Relaxed structures from a DFT study of tmm adsorbed on Ru(0001)

They can include metastable forms and reference structures, such as a clean host or a free molecule. Learned potentials proposed many of the starting structures, and made any amorphous part.

A slab (C4H6Ru64), relaxed in rev-vdW-DF2 with the first 32 atoms held:
74
Lattice="10.8425 0 0 -5.4212 9.3898 0 0 0 22.5" pbc="T T F"
Ru 0 1.565 6
Ru 2.711 1.565 6
Ru 5.421 1.565 6
Ru 8.132 1.565 6
Ru -1.355 3.912 6
Ru 1.355 3.912 6
Ru 4.066 3.912 6
Ru 6.777 3.912 6
Ru -2.711 6.26 6
Ru 0 6.26 6
Ru 2.711 6.26 6
Ru 5.421 6.26 6
Ru -4.066 8.607 6
Ru -1.355 8.607 6
Ru 1.355 8.607 6
Ru 4.066 8.607 6
Ru 1.355 0.783 8.138
Ru 4.066 0.783 8.138
Ru 6.777 0.783 8.138
Ru 9.487 0.783 8.138
Ru 0 3.13 8.138
Ru 2.711 3.13 8.138
Ru 5.421 3.13 8.138
Ru 8.132 3.13 8.138
Ru -1.355 5.477 8.138
Ru 1.355 5.477 8.138
Ru 4.066 5.477 8.138
Ru 6.777 5.477 8.138
Ru -2.711 7.825 8.138
Ru 0 7.825 8.138
Ru 2.711 7.825 8.138
Ru 5.421 7.825 8.138
Ru 0.01 1.564 10.278
Ru 2.718 1.563 10.269
Ru 5.427 1.561 10.268
Ru 8.136 1.563 10.277
Ru -1.349 3.91 10.27
Ru 1.362 3.909 10.269
Ru 4.072 3.909 10.269
Ru 6.782 3.909 10.268
Ru -2.703 6.257 10.254
Ru 0.002 6.259 10.253
Ru 2.717 6.256 10.269
Ru 5.427 6.255 10.269
Ru -4.059 8.603 10.27
Ru -1.349 8.602 10.254
Ru 1.361 8.604 10.27
Ru 4.072 8.6 10.278
Ru 1.349 0.801 12.327
Ru 4.07 0.818 12.319
Ru 6.791 0.802 12.327
Ru 9.492 0.78 12.329
Ru 0.016 3.11 12.327
Ru 2.714 3.131 12.337
Ru 5.422 3.129 12.336
Ru 8.123 3.108 12.327
Ru 1.39 5.458 12.318
Ru 4.067 5.474 12.337
Ru 6.748 5.455 12.319
Ru 2.735 7.821 12.327
Ru 5.401 7.821 12.327
Ru -1.351 5.453 12.365
Ru -2.726 7.833 12.364
Ru 0.023 7.834 12.365
C -1.35 5.589 14.524
C -1.354 7.041 14.508
C -2.614 7.763 14.524
C -0.099 7.771 14.524
H -2.261 5.122 14.918
H -0.436 5.127 14.916
H -3.471 7.202 14.915
H 0.761 7.217 14.918
H -2.564 8.785 14.918
H -0.157 8.794 14.915

A slab (C4H6Ru64), relaxed in rev-vdW-DF2 with the first 32 atoms held:
74
Lattice="10.8425 0 0 -5.4212 9.3898 0 0 0 22.5" pbc="T T F"
Ru 0 1.565 6
Ru 2.711 1.565 6
Ru 5.421 1.565 6
Ru 8.132 1.565 6
Ru -1.355 3.912 6
Ru 1.355 3.912 6
Ru 4.066 3.912 6
Ru 6.777 3.912 6
Ru -2.711 6.26 6
Ru 0 6.26 6
Ru 2.711 6.26 6
Ru 5.421 6.26 6
Ru -4.066 8.607 6
Ru -1.355 8.607 6
Ru 1.355 8.607 6
Ru 4.066 8.607 6
Ru 1.355 0.783 8.138
Ru 4.066 0.783 8.138
Ru 6.777 0.783 8.138
Ru 9.487 0.783 8.138
Ru 0 3.13 8.138
Ru 2.711 3.13 8.138
Ru 5.421 3.13 8.138
Ru 8.132 3.13 8.138
Ru -1.355 5.477 8.138
Ru 1.355 5.477 8.138
Ru 4.066 5.477 8.138
Ru 6.777 5.477 8.138
Ru -2.711 7.825 8.138
Ru 0 7.825 8.138
Ru 2.711 7.825 8.138
Ru 5.421 7.825 8.138
Ru -1.351 3.91 10.249
Ru 0.009 1.562 10.262
Ru 2.719 1.56 10.266
Ru 5.426 1.56 10.264
Ru 8.136 1.563 10.263
Ru 1.362 3.906 10.262
Ru 4.074 3.905 10.282
Ru 6.783 3.903 10.262
Ru -2.699 6.258 10.262
Ru 0.003 6.257 10.264
Ru 2.721 6.257 10.27
Ru 5.425 6.258 10.273
Ru -4.056 8.604 10.282
Ru -1.348 8.605 10.264
Ru 1.36 8.604 10.281
Ru 4.074 8.6 10.27
Ru 9.489 0.738 12.316
Ru 1.37 0.761 12.328
Ru 4.067 0.782 12.341
Ru 6.771 0.76 12.329
Ru 2.736 3.128 12.328
Ru 5.405 3.128 12.33
Ru 1.395 5.498 12.316
Ru 4.071 5.469 12.333
Ru 6.748 5.494 12.316
Ru -2.718 7.84 12.33
Ru 0.016 7.84 12.33
Ru 2.712 7.824 12.332
Ru 5.431 7.824 12.333
Ru 0.021 3.118 12.362
Ru 8.125 3.117 12.367
Ru -1.349 5.489 12.367
C -0.064 3.168 14.525
C 8.263 3.159 14.529
C -1.323 3.889 14.513
C -1.328 5.342 14.529
H -0.111 2.145 14.914
H 8.324 2.135 14.915
H 0.795 3.728 14.913
H 7.406 3.711 14.931
H -2.239 5.803 14.928
H -0.415 5.807 14.919

A slab (C4H6Ru64), relaxed in rev-vdW-DF2 with the first 32 atoms held:
74
Lattice="10.8425 0 0 -5.4212 9.3898 0 0 0 22.5" pbc="T T F"
Ru 0 1.565 6
Ru 2.711 1.565 6
Ru 5.421 1.565 6
Ru 8.132 1.565 6
Ru -1.355 3.912 6
Ru 1.355 3.912 6
Ru 4.066 3.912 6
Ru 6.777 3.912 6
Ru -2.711 6.26 6
Ru 0 6.26 6
Ru 2.711 6.26 6
Ru 5.421 6.26 6
Ru -4.066 8.607 6
Ru -1.355 8.607 6
Ru 1.355 8.607 6
Ru 4.066 8.607 6
Ru 1.355 0.783 8.138
Ru 4.066 0.783 8.138
Ru 6.777 0.783 8.138
Ru 9.487 0.783 8.138
Ru 0 3.13 8.138
Ru 2.711 3.13 8.138
Ru 5.421 3.13 8.138
Ru 8.132 3.13 8.138
Ru -1.355 5.477 8.138
Ru 1.355 5.477 8.138
Ru 4.066 5.477 8.138
Ru 6.777 5.477 8.138
Ru -2.711 7.825 8.138
Ru 0 7.825 8.138
Ru 2.711 7.825 8.138
Ru 5.421 7.825 8.138
Ru 0.007 1.561 10.269
Ru 2.716 1.562 10.269
Ru 5.427 1.562 10.268
Ru 8.138 1.562 10.27
Ru -1.353 3.911 10.253
Ru 1.362 3.908 10.269
Ru 4.072 3.908 10.269
Ru 6.784 3.909 10.254
Ru -2.704 6.255 10.254
Ru 0.005 6.256 10.27
Ru 2.717 6.252 10.278
Ru 5.428 6.256 10.27
Ru -4.059 8.605 10.269
Ru -1.35 8.604 10.268
Ru 1.359 8.605 10.277
Ru 4.076 8.606 10.278
Ru 1.359 0.783 12.337
Ru 4.067 0.781 12.336
Ru 6.767 0.761 12.327
Ru 9.503 0.762 12.327
Ru 0.035 3.111 12.318
Ru 2.712 3.126 12.337
Ru 5.393 3.107 12.319
Ru 1.38 5.473 12.327
Ru 4.046 5.474 12.327
Ru 0.015 7.844 12.327
Ru 2.715 7.822 12.329
Ru 5.415 7.843 12.327
Ru -2.707 7.861 12.319
Ru 8.137 3.105 12.365
Ru -1.333 5.488 12.365
Ru 6.761 5.485 12.364
C 8.15 3.24 14.523
C -2.707 4.692 14.508
C -1.458 5.432 14.523
C 6.87 5.404 14.524
H 7.245 2.765 14.921
H 9.07 2.785 14.911
H 6.017 4.834 14.912
H -0.594 4.886 14.92
H 6.91 6.425 14.922
H -1.525 6.455 14.912

A slab (C4H6Ru64), relaxed in rev-vdW-DF2 with the first 32 atoms held:
74
Lattice="10.8425 0 0 -5.4212 9.3898 0 0 0 22.5" pbc="T T F"
Ru 0 1.565 6
Ru 2.711 1.565 6
Ru 5.421 1.565 6
Ru 8.132 1.565 6
Ru -1.355 3.912 6
Ru 1.355 3.912 6
Ru 4.066 3.912 6
Ru 6.777 3.912 6
Ru -2.711 6.26 6
Ru 0 6.26 6
Ru 2.711 6.26 6
Ru 5.421 6.26 6
Ru -4.066 8.607 6
Ru -1.355 8.607 6
Ru 1.355 8.607 6
Ru 4.066 8.607 6
Ru 1.355 0.783 8.138
Ru 4.066 0.783 8.138
Ru 6.777 0.783 8.138
Ru 9.487 0.783 8.138
Ru 0 3.13 8.138
Ru 2.711 3.13 8.138
Ru 5.421 3.13 8.138
Ru 8.132 3.13 8.138
Ru -1.355 5.477 8.138
Ru 1.355 5.477 8.138
Ru 4.066 5.477 8.138
Ru 6.777 5.477 8.138
Ru -2.711 7.825 8.138
Ru 0 7.825 8.138
Ru 2.711 7.825 8.138
Ru 5.421 7.825 8.138
Ru -1.351 3.91 10.248
Ru 0.008 1.563 10.262
Ru 2.718 1.561 10.265
Ru 5.426 1.56 10.264
Ru 8.135 1.563 10.264
Ru 1.361 3.906 10.263
Ru 4.073 3.905 10.281
Ru 6.783 3.903 10.262
Ru -2.699 6.259 10.262
Ru 0.003 6.258 10.263
Ru 2.72 6.257 10.27
Ru 5.424 6.258 10.273
Ru -4.056 8.605 10.282
Ru -1.349 8.605 10.264
Ru 1.36 8.605 10.281
Ru 4.074 8.6 10.27
Ru 9.489 0.739 12.316
Ru 1.369 0.762 12.329
Ru 4.066 0.782 12.341
Ru 6.771 0.761 12.329
Ru 2.735 3.128 12.329
Ru 5.404 3.129 12.329
Ru 1.393 5.498 12.316
Ru 4.07 5.469 12.333
Ru 6.747 5.494 12.315
Ru -2.718 7.84 12.33
Ru 0.015 7.84 12.329
Ru 2.711 7.824 12.332
Ru 5.43 7.824 12.333
Ru 0.019 3.119 12.364
Ru 8.123 3.118 12.366
Ru -1.351 5.49 12.367
C -0.081 3.175 14.529
C 8.246 3.168 14.528
C -1.34 3.898 14.514
C -1.344 5.351 14.53
H 8.305 2.144 14.918
H -0.131 2.152 14.92
H 0.777 3.733 14.921
H 7.387 3.72 14.926
H -2.256 5.814 14.924
H -0.432 5.816 14.924
